Relaxed structures from a DFT study of the reaction Al(C2H5)3* → Al(C2H5)2* + C2H5* on Al/Ni-terminated NiAl(110) precovered with 1.8 (Cp) per nm²

They can include metastable forms and reference structures, such as a clean host or a free molecule. Learned potentials proposed many of the starting structures, and made any amorphous part.

A slab (Al56C15H15Ni56), relaxed in rev-vdW-DF2 with the first 56 atoms held:
142
Lattice="14.112 0 0 -4.704 11.6418 0 0 0 25" pbc="T T F"
Ni 0 0 6
Ni 7.056 0 6
Al 4.704 0.832 6
Al 11.76 0.832 6
Ni 2.352 1.663 6
Ni 9.408 1.663 6
Al 0 2.495 6
Al 7.056 2.495 6
Ni 4.704 3.326 6
Ni 11.76 3.326 6
Al 2.352 4.158 6
Al 9.408 4.158 6
Ni 0 4.989 6
Ni 7.056 4.989 6
Al -2.352 5.821 6
Al 4.704 5.821 6
Ni 2.352 6.652 6
Ni 9.408 6.652 6
Al 0 7.484 6
Al 7.056 7.484 6
Ni -2.352 8.316 6
Ni 4.704 8.316 6
Al 2.352 9.147 6
Al 9.408 9.147 6
Ni 0 9.979 6
Ni 7.056 9.979 6
Al -2.352 10.81 6
Al 4.704 10.81 6
Ni 3.528 0 8.037
Ni 10.584 0 8.037
Al 1.176 0.832 8.037
Al 8.232 0.832 8.037
Ni 5.88 1.663 8.037
Ni 12.936 1.663 8.037
Al 3.528 2.495 8.037
Al 10.584 2.495 8.037
Ni 1.176 3.326 8.037
Ni 8.232 3.326 8.037
Al -1.176 4.158 8.037
Al 5.88 4.158 8.037
Ni 3.528 4.989 8.037
Ni 10.584 4.989 8.037
Al 1.176 5.821 8.037
Al 8.232 5.821 8.037
Ni -1.176 6.652 8.037
Ni 5.88 6.652 8.037
Al 3.528 7.484 8.037
Al 10.584 7.484 8.037
Ni 1.176 8.316 8.037
Ni 8.232 8.316 8.037
Al -1.176 9.147 8.037
Al 5.88 9.147 8.037
Ni -3.528 9.979 8.037
Ni 3.528 9.979 8.037
Al 1.176 10.81 8.037
Al 8.232 10.81 8.037
Ni 0.03 0.018 10.029
Ni 7.049 0.004 10.034
Al 11.764 0.844 10.037
Al 0.004 2.515 10.039
Ni 4.678 3.307 10.011
Ni 11.76 3.351 10.04
Al 2.342 4.161 10.039
Ni 0.004 5.005 10.033
Al -2.333 5.848 10.022
Ni 2.328 6.648 10.02
Ni -2.355 8.335 10.002
Al 2.328 9.143 10.04
Al 4.694 10.808 10.041
Al 4.674 0.815 10.071
Al 7.062 2.508 10.056
Al 9.401 4.146 10.094
Ni 7.072 5.008 10.145
Al 4.708 5.821 10.074
Ni 9.39 6.667 10.1
Al -0.008 7.494 10.058
Ni 4.701 8.288 10.069
Al 9.395 9.149 10.07
Ni -0.019 9.995 10.064
Ni 7.076 9.969 10.061
Al -2.336 10.831 10.083
Ni 2.355 1.664 10.155
Ni 9.389 1.661 10.152
Al 7.054 7.483 10.156
Ni 10.573 0.028 11.946
Ni 5.86 1.648 11.922
Ni 12.95 1.717 11.948
Ni 10.687 5.048 11.927
Ni 1.182 3.338 11.97
Ni 3.453 4.989 11.962
Ni -1.17 6.652 11.988
Ni 1.133 8.324 11.992
Ni -3.532 10.006 11.953
Ni 3.507 9.95 11.951
Ni 3.514 0.024 12.138
Ni 8.205 3.24 12.089
Al 5.801 4.135 12.062
Al 3.425 7.483 12.124
Al 10.638 7.524 12.111
Al -1.196 9.123 12.148
Al 5.842 9.203 12.09
Al 1.194 10.789 12.137
Al 8.235 10.92 12.106
Al 8.203 0.751 12.233
Al 1.124 0.862 12.244
Al 10.638 2.519 12.186
Al 3.533 2.553 12.249
Al -1.14 4.176 12.189
Al 1.153 5.831 12.207
Al 8.304 5.769 12.166
Ni 5.748 6.663 12.162
Ni 8.26 8.466 12.162
C 6.466 6.303 14.144
C 6.005 7.656 14.074
C 8.361 7.7 14.136
C 7.2 8.539 14.066
C 7.938 6.291 14.181
C 3.324 0.304 14.337
C 8.348 2.859 14.304
C 9.751 3.148 14.435
C 1.895 0.292 14.541
H 7.554 3.583 14.477
H 10.189 4.146 14.451
H 5.054 7.982 14.499
H 7.173 9.542 14.495
H -0.746 11.079 14.531
C 8.197 1.447 14.571
C 3.748 1.663 14.57
H 5.856 5.501 14.562
H 9.305 8.036 14.566
H -3.413 11.029 14.601
H 7.245 0.944 14.738
C 10.432 1.939 14.72
H 4.788 1.979 14.654
C 9.471 0.901 14.812
C 1.471 1.605 14.829
C 2.614 2.45 14.849
H 8.46 5.599 14.847
H 11.504 1.834 14.873
H 0.446 1.922 15.009
H 2.608 3.521 15.039
H 4.978 11.495 15.019
